Relaxed surfaces of RbThY2Sb2Te2 (R-3m)

Miller indices refer to the conventional cell with roughly a = 4.4 Å, c = 47.3 Å. A slab's termination, or an adsorbate's site, needn't be the most stable one. Unless it was free, the lattice is the bulk crystal's, which may come from another functional.

A (0001) slab (2 Rb, 4 Sb, 4 Te, 2 Th and 4 Y atoms), relaxed in r2SCAN+rVV10:
16
Lattice="4.4414 0 0 0 7.6928 0 0 0 31.6523" pbc="T T F"
Rb 0 0.011 8.258
Te 2.221 1.324 10.484
Te 0 5.088 10.451
Y 2.221 6.387 12.143
Y 0 2.588 12.191
Sb 0 7.691 13.942
Sb 2.221 3.85 13.954
Th 2.221 1.282 15.826
Th 0 5.129 15.826
Sb 0 2.566 17.711
Sb 2.221 6.407 17.699
Y 2.221 3.87 19.51
Y 0 7.669 19.461
Te 2.221 1.24 21.168
Te 0 5.169 21.201
Rb 0 2.553 23.394

A (0001) slab with Rb beyond the crystal's formula (2 Rb, 2 Sb, 2 Te, 1 Th and 2 Y atoms), relaxed in r2SCAN+rVV10:
9
Lattice="4.4414 0 0 -2.2207 3.8464 0 0 0 31.6523" pbc="T T F"
Rb 0 0 8.062
Te 2.221 1.282 10.468
Y 0 2.564 12.223
Sb 0 0 13.947
Th 2.221 1.282 15.826
Sb 0 2.564 17.705
Y 0 0 19.43
Te 2.221 1.282 21.185
Rb 0 2.564 23.59

A (0001) slab with Sb2Te2ThY2 beyond the crystal's formula (1 Rb, 4 Sb, 4 Te, 2 Th and 4 Y atoms), relaxed in r2SCAN+rVV10:
15
Lattice="4.4414 0 0 -2.2207 3.8464 0 0 0 42.3625" pbc="T T F"
Te 0 0 7.954
Y 2.221 1.282 9.481
Sb 0 2.564 11.441
Th 0 0 13.276
Sb 2.221 1.282 15.173
Y 0 2.564 16.958
Te 0 0 18.661
Rb 2.221 1.282 21.181
Te 0 2.564 23.701
Y 0 0 25.404
Sb 2.221 1.282 27.19
Th 0 2.564 29.087
Sb 0 0 30.922
Y 2.221 1.282 32.881
Te 0 2.564 34.409
